Relaxed structures from a DFT study of Mo on Al's site at the intrinsic stacking fault on (111) in Al (Fm-3m)

They can include metastable forms, forms that only their symmetry keeps from distorting, and reference structures, such as a clean host or a free molecule. Many lattices were held, and may come from another functional. Learned potentials proposed many of the starting structures, and made any amorphous part.

A periodic cell with the fault and a point defect at one site (131 Al and 1 Mo atoms), relaxed in r2SCAN:
132
Lattice="8.4618 -4.8854 0 0 9.7708 0 0 0 25.3872" pbc="T T T"
Al 5.64 -3.255 2.284
Al 8.459 -3.255 2.285
Al 4.235 -0.817 2.283
Al 7.049 -0.814 2.284
Al 2.824 1.63 2.285
Al 5.642 1.63 2.284
Al 1.41 4.076 2.283
Al 4.233 4.071 2.284
Al 7.047 4.069 2.283
Al 0.001 6.512 2.284
Al 2.82 6.512 2.284
Al 1.41 8.953 2.285
Al 2.825 -1.628 4.594
Al 5.643 -1.629 4.593
Al 1.41 0.814 4.615
Al 4.233 0.81 4.594
Al 7.051 0.814 4.581
Al 0.003 3.26 4.594
Al 2.818 3.26 4.594
Al 5.64 3.256 4.593
Al 8.457 3.258 4.594
Al 1.41 5.701 4.593
Al 4.231 5.7 4.581
Al 7.05 5.696 4.594
Al 4.24 -2.448 6.893
Al 7.057 -2.446 6.893
Al 2.825 -0.002 6.932
Al 5.65 -0.006 6.893
Al 1.41 2.448 6.932
Al 4.225 2.439 6.893
Al 7.042 2.438 6.893
Al 0 4.896 6.893
Al 2.82 4.896 6.893
Al 5.632 4.88 6.893
Al 8.457 4.883 6.932
Al 1.41 7.335 6.893
Al 4.285 -0.846 9.183
Al 7.086 -0.829 9.201
Al 5.611 1.606 9.201
Al 8.457 1.666 9.201
Al 6.997 4.04 9.183
Al 1.41 4.134 9.183
Al 4.196 4.057 9.201
Al 5.671 6.491 9.201
Al 2.825 6.551 9.201
Al 1.41 -0.789 9.258
Al 0.022 1.616 9.258
Al 2.798 1.616 9.258
Al 2.826 -1.589 11.506
Al 5.64 -1.628 11.496
Mo 1.41 0.814 11.549
Al 4.199 0.79 11.506
Al 7.051 0.814 11.502
Al 0.036 3.242 11.506
Al 2.784 3.242 11.506
Al 5.642 3.257 11.496
Al 8.457 3.296 11.506
Al 1.41 5.699 11.496
Al 4.231 5.7 11.502
Al 7.083 5.676 11.506
Al 1.41 -0.809 13.801
Al 4.29 -0.848 13.846
Al 7.078 -0.824 13.808
Al 0.005 1.626 13.801
Al 2.816 1.626 13.801
Al 5.619 1.61 13.808
Al 8.457 1.656 13.808
Al 6.992 4.037 13.846
Al 1.41 4.139 13.846
Al 4.204 4.061 13.808
Al 2.825 6.542 13.808
Al 5.663 6.496 13.808
Al 2.824 -1.628 16.131
Al 5.651 -1.634 16.137
Al 1.41 0.814 16.139
Al 4.232 0.811 16.131
Al 7.051 0.814 16.122
Al 0.002 3.26 16.131
Al 2.818 3.26 16.131
Al 5.631 3.251 16.137
Al 8.458 3.258 16.131
Al 1.41 5.711 16.137
Al 4.231 5.7 16.122
Al 7.05 5.696 16.131
Al 7.052 -2.443 18.442
Al 2.827 -0.004 18.43
Al 5.646 -0.002 18.438
Al 8.461 0.006 18.438
Al 4.231 2.443 18.442
Al 7.047 2.439 18.438
Al 1.41 2.451 18.43
Al 2.822 4.891 18.438
Al 5.636 4.883 18.438
Al 8.455 4.881 18.43
Al 1.41 7.328 18.442
Al 4.235 7.325 18.438
Al 8.459 -3.255 20.748
Al 2.823 1.63 20.748
Al 1.41 8.953 20.748
Al 5.641 -3.256 20.751
Al 4.233 -0.815 20.75
Al 7.05 -0.814 20.751
Al 5.642 1.63 20.751
Al 1.41 4.073 20.75
Al 4.232 4.071 20.751
Al 7.05 4.07 20.75
Al 0.001 6.513 20.751
Al 2.82 6.513 20.751
Al 5.64 -1.628 23.054
Al 8.459 -1.624 23.056
Al 1.41 0.814 23.061
Al 4.237 0.814 23.056
Al 7.051 0.814 23.056
Al 2.824 3.262 23.056
Al 5.643 3.258 23.054
Al 8.459 3.252 23.056
Al 1.41 5.698 23.054
Al 4.231 5.7 23.056
Al 7.046 5.7 23.056
Al 2.823 8.137 23.056
Al 4.231 -2.441 25.366
Al 7.051 -2.442 25.365
Al 2.823 -0.002 25.364
Al 5.64 -0.001 25.366
Al 1.41 2.446 25.364
Al 4.232 2.443 25.365
Al 7.051 2.444 25.366
Al 0.001 4.885 25.366
Al 2.819 4.885 25.366
Al 5.642 4.884 25.366
Al 8.459 4.884 25.364
Al 1.41 7.327 25.365

A periodic cell with the fault and a point defect at one site (131 Al and 1 Mo atoms), relaxed in r2SCAN:
132
Lattice="8.4618 -4.8854 0 0 9.7708 0 0 0 25.3872" pbc="T T T"
Al 5.641 -3.257 2.277
Al 8.46 -3.261 2.288
Al 4.236 -0.814 2.288
Al 7.055 -0.816 2.289
Al 2.821 1.628 2.309
Al 5.643 1.624 2.288
Al 1.413 4.075 2.288
Al 4.228 4.075 2.288
Al 7.048 4.069 2.289
Al 0 6.514 2.277
Al 2.821 6.518 2.289
Al 1.405 8.957 2.288
Al 2.821 -1.619 4.584
Al 5.652 -1.633 4.587
Al 1.405 0.811 4.625
Al 4.236 0.811 4.625
Al 7.061 0.807 4.587
Al 0.009 3.252 4.584
Al 2.821 3.263 4.625
Al 5.633 3.252 4.584
Al 8.451 3.253 4.587
Al 1.412 5.711 4.587
Al 4.229 5.711 4.587
Al 7.042 5.692 4.587
Al 7.083 -2.463 6.898
Al 4.233 -2.406 6.898
Al 2.821 0.029 6.946
Al 5.688 -0.027 6.888
Al 1.436 2.428 6.946
Al 4.205 2.428 6.946
Al 7.02 2.423 6.898
Al 0.033 4.868 6.898
Al 2.821 4.939 6.888
Al 5.608 4.868 6.898
Al 8.415 4.859 6.888
Al 1.409 7.365 6.898
Al 5.641 -3.257 9.188
Al 1.426 -0.781 9.193
Al 4.215 -0.781 9.193
Al 7.052 -0.815 9.184
Al 0.037 1.626 9.193
Mo 2.821 1.628 9.242
Al 5.605 1.626 9.193
Al 1.431 4.041 9.193
Al 4.21 4.041 9.193
Al 7.051 4.071 9.184
Al 0 6.514 9.188
Al 2.821 6.515 9.184
Al 7.074 -4.051 11.487
Al 5.612 -1.619 11.487
Al 8.401 -1.593 11.511
Al 1.417 0.818 11.487
Al 4.224 0.818 11.487
Al 7.029 0.834 11.487
Al 2.821 3.249 11.487
Al 5.702 3.292 11.511
Al 1.404 5.67 11.487
Al 4.237 5.67 11.487
Al 2.821 8.072 11.511
Al 0.029 8.152 11.487
Al 5.641 -3.257 13.81
Al 8.46 -3.252 13.817
Al 4.228 -0.819 13.817
Al 7.04 -0.807 13.824
Al 2.821 1.628 13.829
Al 5.643 1.633 13.817
Al 1.405 4.07 13.817
Al 4.236 4.07 13.817
Al 7.063 4.078 13.824
Al 0 6.514 13.81
Al 2.821 6.5 13.824
Al 1.414 8.952 13.817
Al 5.645 -1.632 16.141
Al 8.46 -1.627 16.138
Al 1.402 0.809 16.13
Al 4.239 0.809 16.13
Al 7.057 0.813 16.141
Al 2.821 3.267 16.13
Al 5.643 3.258 16.138
Al 8.458 3.253 16.141
Al 1.409 5.705 16.141
Al 4.232 5.705 16.141
Al 7.046 5.698 16.141
Al 2.821 8.14 16.138
Al 7.052 -2.44 18.443
Al -0.001 0 18.443
Al 2.821 -0.003 18.438
Al 5.642 0 18.443
Al 8.46 -0.001 18.443
Al 1.407 2.444 18.438
Al 4.234 2.444 18.438
Al 7.051 2.445 18.443
Al 2.821 4.886 18.443
Al 5.643 4.884 18.443
Al 1.412 7.327 18.443
Al 4.229 7.327 18.443
Al 5.641 -3.257 20.751
Al 8.458 -3.256 20.752
Al 4.232 -0.818 20.752
Al 7.051 -0.814 20.751
Al 2.821 1.628 20.757
Al 5.645 1.63 20.752
Al 1.407 4.074 20.752
Al 4.234 4.074 20.752
Al 7.052 4.072 20.751
Al 0 6.514 20.751
Al 2.821 6.513 20.751
Al 1.41 8.953 20.752
Al 7.053 -4.072 23.058
Al 2.821 -1.628 23.059
Al 5.641 -1.627 23.058
Al 1.408 0.813 23.058
Al 4.233 0.813 23.058
Al 7.05 0.814 23.058
Al 0 3.257 23.059
Al 2.821 3.259 23.058
Al 5.641 3.257 23.059
Al 1.411 5.699 23.058
Al 4.23 5.699 23.058
Al 0 8.144 23.058
Al 7.051 -2.441 25.367
Al 2.821 -0.003 25.365
Al 5.646 -0.003 25.366
Al 8.46 0 25.367
Al 1.408 2.444 25.365
Al 4.234 2.444 25.365
Al 7.052 2.445 25.367
Al 2.821 4.891 25.366
Al 5.643 4.885 25.367
Al 8.457 4.883 25.366
Al 1.412 7.327 25.367
Al 4.229 7.327 25.367

A periodic cell with the fault and a point defect at one site (131 Al and 1 Mo atoms), relaxed in r2SCAN:
132
Lattice="8.4618 -4.8854 0 0 9.7708 0 0 0 25.3872" pbc="T T T"
Al 0 0 0
Al 5.65 -3.262 2.279
Al 1.42 -0.82 2.31
Al 4.243 -0.824 2.281
Al 7.053 -0.799 2.281
Al 0 1.64 2.31
Al 2.812 1.623 2.279
Al 5.627 1.623 2.281
Al 1.408 4.086 2.281
Al 4.219 4.062 2.281
Al 7.042 4.066 2.31
Al 0 6.524 2.279
Al 2.835 6.508 2.281
Al 7.071 -4.083 4.621
Al 2.871 -1.657 4.58
Al 5.676 -1.644 4.592
Al 1.39 0.803 4.621
Al 4.2 0.792 4.592
Al 7.047 0.852 4.592
Al 2.786 3.242 4.592
Al 5.591 3.228 4.58
Al 0 3.315 4.58
Al 1.414 5.737 4.592
Al 4.262 5.677 4.592
Al 0 8.165 4.621
Al 7.071 -2.481 6.89
Al 4.229 -2.442 6.894
Mo 0 0 6.862
Al 2.778 0.002 6.89
Al 5.641 0 6.895
Al 1.391 2.404 6.89
Al 4.232 2.444 6.894
Al 7.075 2.479 6.89
Al 0 4.884 6.894
Al 2.821 4.885 6.895
Al 5.684 4.887 6.89
Al 1.387 7.364 6.89
Al 1.385 -0.8 9.143
Al 0 1.599 9.143
Al 7.077 4.086 9.143
Al 5.592 -3.228 9.199
Al 7.046 -0.854 9.186
Al 4.199 -0.789 9.186
Al 5.679 1.644 9.186
Al 2.87 1.657 9.199
Al 1.416 4.031 9.186
Al 4.263 4.096 9.186
Al 0 6.457 9.199
Al 2.783 6.529 9.186
Al 7.042 -4.066 11.464
Al 2.81 -1.623 11.507
Al 5.633 -1.62 11.508
Al 1.42 0.82 11.464
Al 4.243 0.817 11.508
Al 7.048 0.802 11.508
Al 0 3.245 11.507
Al 2.829 3.266 11.508
Al 5.651 3.263 11.507
Al 1.414 5.688 11.508
Al 4.219 5.703 11.508
Al 0 8.131 11.464
Al 5.64 -3.257 13.83
Al 1.411 -0.815 13.812
Al 4.233 -0.815 13.837
Al 7.051 -0.812 13.837
Al 0 1.63 13.812
Al 2.821 1.629 13.83
Al 5.639 1.627 13.837
Al 1.41 4.074 13.837
Al 4.229 4.07 13.837
Al 7.05 4.071 13.812
Al 0 6.513 13.83
Al 2.823 6.513 13.837
Al 7.05 -4.07 16.139
Al 2.819 -1.628 16.145
Al 5.64 -1.63 16.146
Al 1.412 0.815 16.139
Al 4.23 0.816 16.146
Al 7.053 0.814 16.146
Al 0 3.256 16.145
Al 2.822 3.256 16.146
Al 5.642 3.258 16.145
Al 1.409 5.699 16.146
Al 4.232 5.701 16.146
Al 0 8.141 16.139
Al 4.23 -2.442 18.445
Al 7.048 -2.441 18.445
Al 0 0 18.449
Al 2.823 0.002 18.445
Al 5.641 0 18.445
Al 1.413 2.444 18.445
Al 4.232 2.443 18.445
Al 7.052 2.439 18.445
Al 0 4.884 18.445
Al 2.821 4.885 18.445
Al 5.638 4.887 18.445
Al 1.41 7.325 18.445
Al 5.641 -3.257 20.757
Al 1.413 -0.816 20.755
Al 4.229 -0.815 20.755
Al 7.053 -0.816 20.755
Al 0 1.631 20.755
Al 2.82 1.628 20.757
Al 5.642 1.631 20.755
Al 1.409 4.069 20.755
Al 4.233 4.071 20.755
Al 7.049 4.07 20.755
Al 0 6.514 20.757
Al 2.82 6.516 20.755
Al 7.049 -4.07 23.061
Al 2.824 -1.63 23.06
Al 5.64 -1.629 23.059
Al 1.413 0.816 23.061
Al 4.231 0.816 23.059
Al 7.053 0.814 23.059
Al 0 3.261 23.06
Al 2.822 3.256 23.059
Al 5.638 3.255 23.06
Al 1.409 5.699 23.059
Al 4.231 5.701 23.059
Al 0 8.14 23.061
Al 4.236 -2.445 25.369
Al 7.054 -2.439 25.369
Al 2.822 -0.004 25.369
Al 5.641 0 25.359
Al 1.408 2.446 25.369
Al 4.226 2.44 25.369
Al 7.047 2.443 25.369
Al 0 4.891 25.369
Al 2.821 4.885 25.359
Al 5.64 4.882 25.369
Al 1.414 7.329 25.369

A periodic cell with the fault and a point defect at one site (131 Al and 1 Mo atoms), relaxed in r2SCAN:
132
Lattice="8.4618 -4.8854 0 0 9.7708 0 0 0 25.3872" pbc="T T T"
Al 2.821 0.024 0.019
Al 1.431 2.431 0.019
Al 4.21 2.431 0.019
Al 5.641 -3.257 2.28
Al 1.43 -0.78 2.281
Al 4.211 -0.78 2.281
Al 7.052 -0.815 2.281
Al 0.04 1.628 2.281
Mo 2.821 1.628 2.282
Al 5.601 1.628 2.281
Al 1.43 4.037 2.281
Al 4.211 4.037 2.281
Al 7.051 4.071 2.281
Al 0 6.514 2.28
Al 2.821 6.514 2.281
Al 1.429 0.825 4.541
Al 4.212 0.825 4.541
Al 2.821 3.235 4.541
Al 7.083 -4.049 4.579
Al 5.606 -1.612 4.579
Al 8.413 -1.6 4.591
Al 7.02 0.836 4.579
Al 5.69 3.285 4.591
Al 1.407 5.662 4.579
Al 4.234 5.662 4.579
Al 2.821 8.086 4.591
Al 0.035 8.158 4.579
Al 7.04 -2.435 6.892
Al 0.009 0.005 6.895
Al 2.821 -0.01 6.857
Al 5.632 0.005 6.895
Al 8.449 0.006 6.892
Al 1.401 2.448 6.857
Al 4.24 2.448 6.857
Al 7.063 2.451 6.892
Al 2.821 4.875 6.895
Al 5.654 4.891 6.892
Al 1.412 7.314 6.892
Al 4.23 7.314 6.892
Al 5.641 -3.257 9.194
Al 8.46 -3.255 9.187
Al 4.23 -0.817 9.187
Al 7.047 -0.812 9.187
Al 2.821 1.628 9.17
Al 5.643 1.631 9.187
Al 1.408 4.072 9.187
Al 4.234 4.072 9.187
Al 7.056 4.074 9.187
Al 0 6.514 9.194
Al 2.821 6.509 9.187
Al 1.411 8.954 9.187
Al 5.643 -1.627 11.502
Al 8.461 -1.628 11.505
Al 1.407 0.812 11.504
Al 4.234 0.812 11.504
Al 7.051 0.812 11.502
Al 2.821 3.261 11.504
Al 5.642 3.258 11.505
Al 8.46 3.258 11.502
Al 1.412 5.7 11.502
Al 4.229 5.7 11.502
Al 7.052 5.697 11.502
Al 2.821 8.141 11.505
Al 5.641 -3.257 13.827
Al 8.458 -3.256 13.831
Al 4.232 -0.818 13.831
Al 7.053 -0.815 13.829
Al 2.821 1.628 13.839
Al 5.645 1.63 13.831
Al 1.407 4.074 13.831
Al 4.234 4.074 13.831
Al 7.05 4.07 13.829
Al 0 6.514 13.827
Al 2.821 6.515 13.829
Al 1.409 8.953 13.831
Al 7.053 -4.072 16.146
Al 2.821 -1.629 16.147
Al 5.641 -1.627 16.146
Al 1.408 0.813 16.147
Al 4.233 0.813 16.147
Al 7.05 0.813 16.146
Al 0 3.257 16.147
Al 2.821 3.26 16.147
Al 5.642 3.257 16.147
Al 1.412 5.699 16.146
Al 4.229 5.699 16.146
Al 0 8.144 16.146
Al 7.051 -2.441 18.448
Al 2.821 -0.004 18.449
Al 5.645 -0.002 18.447
Al 8.461 -0.001 18.448
Al 1.407 2.445 18.449
Al 4.234 2.445 18.449
Al 7.052 2.444 18.448
Al 2.821 4.89 18.447
Al 5.642 4.885 18.448
Al 8.458 4.883 18.447
Al 1.411 7.327 18.448
Al 4.23 7.327 18.448
Al 5.641 -3.257 20.75
Al 0 6.514 20.75
Al 8.46 -3.261 20.759
Al 4.235 -0.814 20.759
Al 7.055 -0.816 20.76
Al 2.821 1.628 20.779
Al 5.643 1.625 20.759
Al 1.413 4.075 20.759
Al 4.229 4.075 20.759
Al 7.048 4.069 20.76
Al 2.821 6.518 20.76
Al 1.406 8.957 20.759
Al 2.821 -1.62 23.054
Al 5.654 -1.634 23.057
Al 1.402 0.809 23.093
Al 4.24 0.809 23.093
Al 7.063 0.806 23.057
Al 0.008 3.253 23.054
Al 2.821 3.267 23.093
Al 5.634 3.253 23.054
Al 8.449 3.251 23.057
Al 1.412 5.714 23.057
Al 4.229 5.714 23.057
Al 7.04 5.691 23.057
Al 7.083 -2.465 25.369
Al 4.234 -2.404 25.369
Al 5.691 -0.029 25.356
Al 7.02 2.421 25.369
Al 0.035 4.869 25.369
Al 2.821 4.943 25.356
Al 5.606 4.869 25.369
Al 8.412 4.856 25.356
Al 1.407 7.366 25.369

A periodic cell with the fault and a point defect at one site (131 Al and 1 Mo atoms), relaxed in r2SCAN:
132
Lattice="8.4618 -4.8854 0 0 9.7708 0 0 0 25.3872" pbc="T T T"
Al 1.391 -0.803 2.237
Al 0 1.607 2.237
Al 7.07 4.082 2.237
Al 5.592 -3.229 2.287
Al 7.048 -0.851 2.274
Al 4.2 -0.793 2.274
Al 5.675 1.644 2.274
Al 2.87 1.657 2.287
Al 1.413 4.034 2.274
Al 4.262 4.092 2.274
Al 0 6.457 2.287
Al 2.787 6.53 2.274
Al 7.043 -4.066 4.548
Al 1.419 0.819 4.548
Al 0 8.133 4.548
Al 2.813 -1.624 4.588
Al 5.627 -1.623 4.585
Al 4.243 0.823 4.585
Al 7.053 0.8 4.585
Al 0 3.248 4.588
Al 2.834 3.263 4.585
Al 5.649 3.261 4.588
Al 1.408 5.685 4.585
Al 4.219 5.709 4.585
Al 4.226 -2.44 6.886
Al 7.048 -2.441 6.887
Al 0 0 6.867
Al 2.824 0.003 6.887
Al 5.641 0 6.895
Al 1.414 2.444 6.887
Al 4.236 2.446 6.886
Al 7.052 2.439 6.887
Al 0 4.88 6.886
Al 2.821 4.885 6.895
Al 5.638 4.888 6.887
Al 1.409 7.324 6.887
Al 5.638 -3.255 9.191
Al 1.415 -0.817 9.19
Al 4.232 -0.815 9.191
Al 7.052 -0.812 9.191
Al 0 1.633 9.19
Al 2.824 1.631 9.191
Al 5.64 1.628 9.191
Al 1.41 4.073 9.191
Al 4.229 4.07 9.191
Al 7.047 4.069 9.19
Al 0 6.51 9.191
Al 2.822 6.513 9.191
Al 7.05 -4.07 11.506
Al 2.822 -1.629 11.504
Al 5.642 -1.63 11.506
Al 1.412 0.815 11.506
Al 4.229 0.814 11.506
Al 7.052 0.816 11.506
Al 0 3.258 11.504
Al 2.82 3.256 11.506
Al 5.64 3.256 11.504
Al 1.41 5.701 11.506
Al 4.232 5.699 11.506
Al 0 8.14 11.506
Al 5.64 -3.256 13.834
Al 1.412 -0.815 13.832
Al 4.229 -0.814 13.832
Al 7.052 -0.816 13.832
Al 0 1.63 13.832
Al 2.822 1.629 13.834
Al 5.642 1.63 13.832
Al 1.41 4.07 13.832
Al 4.232 4.071 13.832
Al 7.05 4.07 13.832
Al 0 6.512 13.834
Al 2.82 6.515 13.832
Al 7.047 -4.069 16.148
Al 2.824 -1.631 16.147
Al 5.64 -1.628 16.147
Al 1.415 0.817 16.148
Al 4.232 0.815 16.147
Al 7.052 0.812 16.147
Al 0 3.261 16.147
Al 2.822 3.258 16.147
Al 5.638 3.255 16.147
Al 1.41 5.698 16.147
Al 4.229 5.701 16.147
Al 0 8.137 16.148
Al 5.641 0 18.443
Al 2.821 4.885 18.443
Al 4.236 -2.446 18.452
Al 7.052 -2.439 18.451
Al 0 0 18.471
Al 2.824 -0.003 18.451
Al 1.409 2.447 18.451
Al 4.226 2.44 18.452
Al 7.048 2.441 18.451
Al 0 4.891 18.452
Al 5.638 4.883 18.451
Al 1.414 7.327 18.451
Al 5.649 -3.261 20.75
Al 1.419 -0.819 20.79
Al 4.243 -0.823 20.753
Al 7.053 -0.8 20.753
Al 0 1.638 20.79
Al 2.813 1.624 20.75
Al 5.627 1.623 20.753
Al 1.408 4.086 20.753
Al 4.219 4.062 20.753
Al 7.043 4.066 20.79
Al 0 6.523 20.75
Al 2.834 6.508 20.753
Al 7.07 -4.082 23.101
Al 2.87 -1.657 23.05
Al 5.675 -1.644 23.064
Al 1.391 0.803 23.101
Al 4.2 0.793 23.064
Al 7.048 0.851 23.064
Al 2.787 3.241 23.064
Al 5.592 3.229 23.05
Al 0 3.314 23.05
Al 1.413 5.737 23.064
Al 4.262 5.678 23.064
Al 0 8.164 23.101
Al 7.071 -2.477 25.363
Al 4.231 -2.443 25.363
Mo 0 0 25.363
Al 2.781 0 25.363
Al 5.641 0 25.363
Al 1.391 2.408 25.363
Al 4.231 2.443 25.363
Al 7.071 2.477 25.363
Al 0 4.885 25.363
Al 2.821 4.885 25.363
Al 5.681 4.885 25.363
Al 1.391 7.362 25.363
